Relaxed point defects in Ca2Nb2O7 (P21)

Each is one defect in a periodic cell, named by the atoms that it adds and removes. Nearby atoms may have rearranged, and its site needn't be the most stable one. Unless it was free, the lattice is the bulk crystal's, which may come from another functional.

Si in place of one Nb atom (Ca16Nb15O56Si, charge +3), loosely relaxed in HSE06:
88
Lattice="7.6773 -5.4834 -0.0001 7.6773 5.4834 -0.0001 -1.9418 0 13.2896" pbc="T T T"
Ca 0.858 -0.098 0.834
Ca 8.569 0.086 0.825
O 10.65 1.289 0.808
O 6.608 -4.247 0.914
Ca 12.51 -0.1 0.923
O 6.448 1.195 0.99
O 6.88 3.879 1.194
O 7.05 -1.598 1.349
Ca 4.893 -0.46 1.415
O 2.68 -1.366 1.503
O 3.146 2.15 1.485
O 11.798 -2.289 1.626
Nb 6.828 2.428 2.334
Nb 10.536 2.488 2.284
Nb 6.768 -3.103 2.379
O 8.654 1.864 2.546
O 8.632 -3.922 2.611
O 4.82 -2.731 2.555
O 4.853 2.984 2.8
Si 2.458 1.926 3.032
O 6.2 0.617 3.621
O 10.95 0.578 3.571
O 13.894 0.616 3.645
O 3.246 0.656 3.667
O 10.17 -2.328 4.077
O 2.656 -2.233 4.231
O 6.924 -2.244 4.237
O 6.91 3.243 4.23
Ca 4.779 -3.278 5.001
Nb 10.552 -0.439 5.042
Nb 6.644 -0.45 5.068
O 8.594 -0.145 5.126
Ca 4.77 2.167 5.092
Nb 6.638 5.022 5.077
O 0.913 -0.074 5.168
Nb 2.803 -0.56 5.264
O 12.409 -1.056 5.435
O 4.755 -1.006 5.453
Ca 8.591 2.238 5.472
Ca 8.526 -3.15 5.631
O 10.831 0.999 6.28
O 6.31 -4.496 6.376
O 3.188 0.992 6.393
O 6.374 1.003 6.36
O 10.165 -1.781 6.838
O 2.469 -1.681 6.883
O 7.003 -1.738 6.91
O 7.016 3.76 6.888
O 8.574 -3.761 7.841
Ca 12.457 -0.483 7.75
Ca 4.798 -0.442 7.824
O 8.624 1.738 7.766
O 4.729 -2.815 8.045
O 4.768 2.639 8.072
Nb 6.672 -3.207 8.211
Ca 8.6 -0.54 8.231
Nb 2.823 2.264 8.195
Nb 6.714 2.296 8.182
Nb 10.489 2.252 8.241
Ca 0.902 -0.524 8.299
O 6.426 -4.953 9.048
O 3.064 0.522 9.03
O 6.483 0.532 9.021
O 10.766 0.512 8.974
O 10.035 -2.131 9.625
O 7.157 3.343 9.63
O 2.393 -2.185 9.678
O 7.134 -2.161 9.669
O 0.936 -0.011 10.614
O 8.611 0.096 10.59
O 4.78 -0.897 10.717
O 12.437 -0.919 10.711
Nb -1.017 -0.375 10.939
Nb 6.664 -0.306 10.931
Nb 10.559 -0.314 10.924
Nb 2.884 -0.329 11.009
Ca 8.611 -3.049 11.539
O 3.004 1.268 11.846
O 10.802 1.206 11.898
Ca 8.657 2.366 11.884
O 6.561 -4.359 12.035
O 6.43 1.164 12.013
O 6.887 3.896 12.322
Ca 4.848 -2.746 12.376
O 6.989 -1.484 12.356
O 10.251 -1.475 12.35
Ca 4.699 2.717 12.361
O 2.722 -1.469 12.49

Si in place of one Nb atom (Ca16Nb15O56Si, charge +2, atomic moments summing to 0.9 μB), loosely relaxed in HSE06:
88
Lattice="7.6773 -5.4834 -0.0001 7.6773 5.4834 -0.0001 -1.9418 0 13.2896" pbc="T T T"
O 2.949 1.337 0.488
Ca 0.918 -0.109 0.924
Ca 8.496 0.125 0.873
O 10.647 1.16 0.865
O 6.657 -4.294 0.989
O 6.388 1.176 0.984
O 10.641 -2.999 1.161
O 7.024 -1.601 1.347
Ca 12.532 -0.216 1.28
O 6.767 3.874 1.315
O 2.671 -1.514 1.452
Ca 4.843 -0.552 1.47
Nb 10.498 2.385 2.324
Nb 6.913 -3.112 2.41
Nb 6.574 2.379 2.401
O 8.551 1.908 2.532
O 8.845 -3.616 2.642
O 4.834 -2.797 2.562
O 4.589 2.636 2.789
Si 2.875 2.149 2.958
O 6.307 -4.87 3.645
O 10.991 0.543 3.584
O 3.23 0.636 3.564
O 6.223 0.57 3.658
O 10.295 -2.258 4.185
O 2.677 -2.23 4.234
O 6.934 -2.239 4.277
O 6.867 3.259 4.271
Ca 4.809 -3.266 4.955
Nb 6.687 -0.457 5.121
Nb 10.57 -0.419 5.11
O 8.624 -0.09 5.149
Nb 6.679 5.038 5.122
Nb 2.864 -0.512 5.185
O 0.947 -0.093 5.179
Ca 4.843 2.245 5.185
O 4.776 -1.005 5.477
O 12.449 -0.984 5.495
Ca 8.608 2.298 5.474
Ca 8.615 -3.177 5.568
O 3.194 1.03 6.338
O 10.867 1.053 6.317
O 6.358 -4.449 6.384
O 6.388 1.009 6.395
O 2.504 -1.656 6.868
O 7.051 -1.697 6.925
O 10.191 -1.718 6.87
O 7.048 3.785 6.905
O 8.618 -3.731 7.822
Ca 4.81 -0.424 7.819
Ca 12.467 -0.436 7.813
O 8.635 1.765 7.777
O 4.788 2.664 8.048
O 4.773 -2.791 8.076
Nb 6.713 -3.175 8.207
Nb 2.841 2.299 8.216
Nb 6.741 2.309 8.207
Nb 10.515 2.303 8.22
Ca 0.941 -0.5 8.298
Ca 8.631 -0.505 8.286
O 6.473 -4.927 9.044
O 3.083 0.543 8.991
O 10.761 0.569 9.009
O 6.498 0.559 9.051
O 2.414 -2.107 9.643
O 10.071 -2.104 9.648
O 7.162 3.368 9.645
O 7.176 -2.138 9.672
O 0.947 0.04 10.645
O 4.799 -0.898 10.715
O 12.44 -0.88 10.702
O 8.627 0.086 10.651
Nb -1.013 -0.329 10.954
Nb 2.907 -0.301 10.99
Nb 6.673 -0.293 10.964
Nb 10.578 -0.257 11.001
Ca 8.65 -3.032 11.597
O 3.122 1.34 11.697
O 10.81 1.321 11.857
O 6.483 -4.314 11.997
O 6.439 1.186 12.044
Ca 8.659 2.391 12.03
Ca 4.837 -2.716 12.435
O 6.965 -1.467 12.385
Ca 4.725 2.774 12.417
O 6.871 3.945 12.358
O 2.723 -1.394 12.505
O 10.323 -1.387 12.471

Si in place of one Nb atom (Ca16Nb15O56Si, charge +1), loosely relaxed in HSE06:
88
Lattice="7.6773 -5.4834 -0.0001 7.6773 5.4834 -0.0001 -1.9418 0 13.2896" pbc="T T T"
Ca 8.607 0.025 0.821
O 10.747 1.392 0.79
Ca 0.836 -0.054 0.887
O 6.462 -4.316 0.984
O 6.453 1.181 0.96
O 6.911 -1.598 1.248
O 6.93 3.854 1.246
Ca 12.265 -0.426 1.298
O 2.617 -1.351 1.56
Ca 4.793 -0.327 1.645
O 10.116 -1.26 1.701
O 3.735 2.017 1.845
O 8.772 -3.574 2.293
Nb 6.739 -3.074 2.327
Nb 6.846 2.364 2.332
Nb 10.551 2.491 2.298
Si 10.081 -2.615 2.504
O 8.67 1.813 2.537
O 4.758 2.799 2.544
O 4.808 -2.652 2.654
O 6.248 0.542 3.613
O 11.067 0.593 3.622
O 6.305 -4.876 3.651
O 3.5 0.329 3.709
O 10.262 -2.333 4.119
O 7.01 -2.264 4.212
O 6.845 3.215 4.195
O 10.313 3.15 4.299
Ca 4.701 2.115 4.908
Ca 4.796 -3.321 4.993
Nb 2.886 -0.558 5.128
Nb 6.672 -0.499 5.099
Nb 10.584 -0.433 5.072
Nb 6.672 4.996 5.088
O 0.929 -0.144 5.16
O 8.637 -0.131 5.156
O 12.438 -1.097 5.438
Ca 8.643 -3.233 5.546
O 4.834 -1.117 5.544
Ca 8.58 2.251 5.515
O 6.378 0.995 6.336
O 10.894 0.963 6.341
O 6.313 -4.528 6.381
O 3.206 0.973 6.38
O 10.191 -1.797 6.845
O 7.072 -1.778 6.896
O 7.058 3.725 6.889
O 2.523 -1.775 6.966
O 8.607 -3.809 7.805
Ca 4.755 -0.482 7.799
Ca 12.457 -0.494 7.761
O 8.626 1.686 7.799
O 4.773 -2.857 8.135
O 4.784 2.627 8.108
Nb 6.712 -3.232 8.186
Ca 8.643 -0.573 8.247
Nb 2.844 2.233 8.18
Nb 6.725 2.266 8.18
Ca 0.947 -0.562 8.295
Nb 10.5 2.268 8.264
O 6.46 -4.986 9.043
O 3.071 0.499 9.031
O 6.476 0.483 8.991
O 10.759 0.46 8.978
O 7.181 -2.183 9.64
O 10.052 -2.17 9.627
O 7.161 3.314 9.632
O 2.369 -2.184 9.715
O 0.93 0.023 10.616
O 8.617 0.043 10.619
O 4.756 -0.901 10.721
O 12.455 -0.93 10.729
Nb 6.65 -0.313 10.903
Nb 10.581 -0.297 10.945
Nb -1.008 -0.358 10.953
Nb 2.875 -0.315 11.027
Ca 8.635 -2.994 11.508
O 10.835 1.303 11.737
O 3.012 1.311 11.815
Ca 8.682 2.372 11.896
O 6.445 1.167 11.979
O 6.54 -4.357 12.066
O 6.929 -1.537 12.278
O 6.91 3.914 12.336
Ca 4.8 -2.727 12.398
O 10.293 -1.429 12.424
Ca 4.712 2.736 12.386
O 2.659 -1.422 12.508

Si in place of one Nb atom (Ca16Nb15O56Si, atomic moments summing to 0.9 μB), loosely relaxed in HSE06:
88
Lattice="7.6773 -5.4834 -0.0001 7.6773 5.4834 -0.0001 -1.9418 0 13.2896" pbc="T T T"
O 10.71 1.21 0.812
Ca 8.649 -0.064 0.927
Ca 0.974 0.004 0.943
O 6.512 1.151 0.939
O 6.548 -4.328 0.985
O 2.992 1.46 1.084
O 6.959 -1.629 1.292
O 6.874 3.856 1.283
Ca 12.407 -0.454 1.418
Ca 4.773 -0.392 1.423
O 2.642 -1.479 1.453
O 10.307 -1.766 1.633
Nb 6.641 2.357 2.35
Nb 10.516 2.4 2.277
Nb 6.848 -3.129 2.376
O 4.792 -2.743 2.603
O 8.619 1.84 2.564
Si 2.844 2.286 2.57
O 8.724 -3.593 2.661
O 4.701 2.64 2.653
O 11.02 0.529 3.548
O 6.208 0.533 3.611
O 13.938 0.576 3.642
O 3.199 0.726 3.6
O 10.369 -2.281 4.101
O 2.662 -2.214 4.228
O 6.905 3.24 4.248
O 6.891 -2.254 4.275
Ca 4.774 -3.274 4.959
Nb 2.875 -0.451 5.048
Nb 10.573 -0.49 5.03
Ca 4.78 2.199 5.005
Nb 6.68 -0.476 5.088
O 8.625 -0.119 5.09
Nb 6.675 5.005 5.103
O 0.94 -0.101 5.175
Ca 8.653 -3.197 5.44
O 4.758 -1.005 5.449
O 12.451 -1.041 5.471
Ca 8.643 2.276 5.454
O 3.211 1.003 6.345
O 10.859 0.998 6.28
O 6.329 -4.482 6.371
O 6.37 1.01 6.35
O 10.166 -1.759 6.814
O 2.507 -1.709 6.879
O 7.047 -1.706 6.889
O 7.056 3.774 6.9
O 8.614 -3.76 7.766
Ca 4.764 -0.441 7.759
Ca 12.462 -0.433 7.767
O 8.618 1.725 7.765
O 4.78 2.663 8.044
O 4.774 -2.824 8.053
Nb 6.724 -3.19 8.167
Nb 2.835 2.283 8.172
Nb 6.726 2.29 8.175
Nb 10.507 2.298 8.183
Ca 0.955 -0.524 8.278
Ca 8.639 -0.529 8.255
O 3.079 0.539 9.011
O 6.464 0.538 9.03
O 10.759 0.53 8.97
O 6.476 -4.938 9.05
O 2.409 -2.134 9.634
O 7.146 -2.116 9.601
O 10.106 -2.091 9.584
O 7.154 3.34 9.625
O 8.63 0.057 10.626
O 4.786 -0.909 10.723
O 12.462 -0.91 10.711
O 0.952 -0.008 10.65
Nb 6.685 -0.34 10.938
Nb -0.994 -0.331 10.958
Nb 2.908 -0.306 10.989
Nb 10.587 -0.311 10.962
O 10.832 1.31 11.722
O 3.103 1.306 11.787
O 6.488 1.14 12.017
Ca 8.677 2.347 11.964
O 6.52 -4.344 12.066
Ca 8.684 -3.116 12.225
O 6.948 -1.542 12.341
O 6.909 3.925 12.333
Ca 4.797 -2.744 12.442
Ca 4.798 2.742 12.42
O 2.694 -1.424 12.482
O 10.342 -1.407 12.474

Si in place of one Nb atom (Ca16Nb15O56Si, charge -1), loosely relaxed in HSE06:
88
Lattice="7.6773 -5.4834 -0.0001 7.6773 5.4834 -0.0001 -1.9418 0 13.2896" pbc="T T T"
O 10.725 1.274 0.79
Ca 8.687 -0.067 0.936
O 6.504 1.171 0.928
O 6.534 -4.299 0.979
Ca 1.006 0.048 0.987
O 3.016 1.339 1.183
O 6.935 -1.591 1.288
O 6.917 3.873 1.291
O 10.336 -1.6 1.431
Ca 12.375 -0.417 1.436
O 2.59 -1.486 1.518
Ca 4.662 -0.293 1.546
Nb 6.651 2.371 2.331
Nb 10.509 2.389 2.301
Nb 6.831 -3.086 2.357
Si 10.497 -2.944 2.353
O 8.738 -3.482 2.585
O 4.786 -2.738 2.63
O 8.612 1.81 2.569
O 4.698 2.704 2.581
O 6.199 0.528 3.621
O 11.041 0.521 3.552
O 13.965 0.566 3.638
O 3.371 0.495 3.684
O 10.392 -2.302 4.02
O 6.905 3.22 4.249
O 2.655 -2.298 4.286
O 6.895 -2.272 4.277
Ca 4.735 2.144 4.925
Ca 4.782 -3.316 4.962
Nb 10.583 -0.514 5.016
Nb 2.893 -0.528 5.094
Nb 6.668 -0.495 5.097
O 8.626 -0.157 5.071
Nb 6.69 4.984 5.093
O 0.941 -0.111 5.169
Ca 8.689 -3.223 5.387
O 4.791 -1.079 5.53
O 12.457 -1.079 5.458
Ca 8.624 2.219 5.47
O 6.378 1.005 6.34
O 10.859 0.955 6.279
O 6.315 -4.509 6.375
O 3.224 0.986 6.375
O 10.159 -1.792 6.767
O 2.492 -1.743 6.939
O 7.071 -1.72 6.885
O 7.074 3.763 6.903
O 8.612 -3.772 7.758
Ca 4.755 -0.458 7.797
Ca 12.474 -0.44 7.755
O 8.619 1.693 7.783
O 4.785 2.662 8.047
O 4.77 -2.847 8.064
Nb 2.841 2.267 8.149
Nb 6.73 -3.195 8.157
Nb 6.726 2.289 8.174
Nb 10.504 2.287 8.22
Ca 8.648 -0.555 8.253
Ca 0.951 -0.533 8.294
O 3.066 0.546 9.034
O 6.459 0.53 9.019
O 10.767 0.497 8.963
O 6.481 -4.939 9.058
O 10.135 -2.072 9.542
O 7.11 -2.094 9.576
O 7.145 3.323 9.629
O 2.407 -2.165 9.673
O 0.944 -0.056 10.618
O 8.629 0.028 10.64
O 12.481 -0.891 10.71
O 4.75 -0.849 10.719
Nb 6.665 -0.317 10.926
Nb 10.601 -0.301 10.95
Nb -0.984 -0.284 10.983
Nb 2.878 -0.243 11.035
O 10.835 1.339 11.678
O 3.037 1.371 11.83
Ca 8.679 2.385 11.948
O 6.498 1.178 11.99
O 6.54 -4.309 12.098
O 6.853 -1.526 12.321
O 6.921 3.959 12.346
Ca 4.763 -2.703 12.444
Ca 4.811 2.773 12.42
O 2.67 -1.383 12.508
O 10.422 -1.359 12.492
Ca 8.682 -2.91 12.591
